Relaxed surfaces of ZnTl2O2Cl4 (C2/m)

Miller indices refer to the conventional cell with roughly a = 12.6 Å, b = 3.6 Å, c = 8.4 Å, beta = 109.5°. A slab's termination, or an adsorbate's site, needn't be the most stable one. Unless it was free, the lattice is the bulk crystal's, which may come from another functional.

A (001) slab (8 Cl, 4 O, 4 Tl and 2 Zn atoms), relaxed in r2SCAN+rVV10:
18
Lattice="3.6286 0 0 -1.8143 6.2393 0 0 0 28.8116" pbc="T T F"
Cl 0 3.071 7.199
Cl 0 6.205 8.618
Tl 1.814 2.609 9.001
O 0 1.982 10.247
Zn 0 0 10.382
O 1.814 4.257 10.517
Tl 0 3.629 11.766
Cl 1.814 0.035 12.146
Cl 1.814 3.169 13.565
Cl 0 0.424 15.247
Cl 0 3.558 16.665
Tl 0 6.203 17.045
O 1.814 5.575 18.295
Zn 1.814 3.593 18.429
O 1.814 1.611 18.564
Tl 0 0.984 19.811
Cl 0 3.628 20.193
Cl 1.814 0.522 21.613

A (20-3) slab (16 Cl, 8 O, 8 Tl and 4 Zn atoms), relaxed in r2SCAN+rVV10 with the first 17 atoms held:
36
Lattice="3.6286 0 0 1.8143 17.9737 0 0 0 28.5617" pbc="T T F"
Tl 1.814 15.345 11.942
O 1.814 17.498 12.563
Cl 1.814 12.81 12.787
Cl 1.814 9.372 12.921
Cl 1.814 5.495 12.982
Cl 1.814 2.057 13.116
O 3.629 15.343 13.34
Tl 3.629 17.496 13.961
Zn 3.629 13.631 14.348
Tl 3.629 9.766 14.735
O 3.629 11.919 15.356
Cl 3.629 7.231 15.58
Cl 3.629 3.793 15.715
Cl 1.814 17.89 15.775
Cl 1.814 14.452 15.91
O 1.814 9.764 16.134
Tl 1.814 11.916 16.755
Cl 3.629 6.664 7.202
Cl 3.629 2.796 7.328
Zn 1.814 6.71 8.665
Tl 1.814 2.94 9.181
O 1.814 5.093 9.768
Cl 1.814 0.419 9.969
Cl 3.629 14.959 10.124
Cl 3.629 7.675 10.276
O 3.629 2.959 10.572
Tl 3.629 5.152 11.159
Zn 3.629 1.25 11.57
Zn 1.814 8.098 17.172
Tl 1.814 4.253 17.552
O 1.814 6.42 18.157
Cl 3.629 12.336 18.565
O 3.629 4.203 18.784
Cl 3.629 8.903 18.777
Tl 3.629 6.327 19.519
Cl 1.814 6.365 21.383

A (101) slab (16 Cl, 8 O, 8 Tl and 4 Zn atoms), relaxed in r2SCAN+rVV10 with the first 17 atoms held:
36
Lattice="3.6286 0 0 0 17.1322 0 0 0 29.0631" pbc="T T F"
Zn 0 0 11.704
Tl 1.814 2.955 11.708
O 0 1.813 12.516
Cl 0 6.306 13.061
Cl 0 12.927 13.071
Cl 1.814 9.713 13.267
Cl 1.814 16.334 13.277
O 1.814 3.695 13.823
Tl 0 2.554 14.63
Zn 1.814 5.508 14.634
Tl 0 8.463 14.639
O 1.814 7.321 15.446
Cl 1.814 1.303 16.002
Cl 1.814 11.814 15.992
Cl 0 4.711 16.208
Cl 0 15.222 16.198
O 0 9.203 16.753
Cl 0 12.195 7.363
Cl 1.814 15.683 7.442
Tl 0 14.434 8.814
Zn 1.814 11.5 9.104
O 1.814 13.359 9.705
Cl 1.814 0.805 10.132
Cl 0 10.382 10.057
Cl 0 4.212 10.339
O 0 15.314 10.891
Tl 1.814 14.21 11.752
Tl 1.814 13.945 17.548
Tl 1.814 8.069 17.562
Zn 0 11.007 17.576
O 0 12.809 18.354
Cl 0 6.81 18.934
Cl 1.814 10.215 19.168
O 1.814 14.719 19.638
Tl 0 13.727 20.392
Cl 1.814 12.729 22.014

A (001) slab (12 Cl, 6 O, 6 Tl and 3 Zn atoms), relaxed in r2SCAN+rVV10 with the first 11 atoms held:
27
Lattice="3.6286 0 0 -1.8143 6.2393 0 0 0 36.8584" pbc="T T F"
Cl 1.814 3.169 13.565
Cl 0 0.424 15.247
Cl 0 3.558 16.665
Tl 0 6.203 17.045
O 1.814 5.575 18.294
Zn 1.814 3.593 18.429
O 1.814 1.611 18.564
Tl 0 0.983 19.813
Cl 0 3.628 20.193
Cl 1.814 0.523 21.612
Cl 1.814 4.017 23.294
Cl 0 3.071 7.199
Cl 0 6.205 8.618
Tl 1.814 2.609 9.001
O 0 1.982 10.247
Zn 0 0 10.382
O 1.814 4.257 10.517
Tl 0 3.629 11.766
Cl 1.814 0.035 12.146
Cl 0 0.912 24.712
Tl 0 3.557 25.092
O 1.814 2.929 26.341
Zn 1.814 0.947 26.476
O 0 5.204 26.611
Tl 1.814 4.577 27.858
Cl 0 0.981 28.24
Cl 0 4.115 29.66
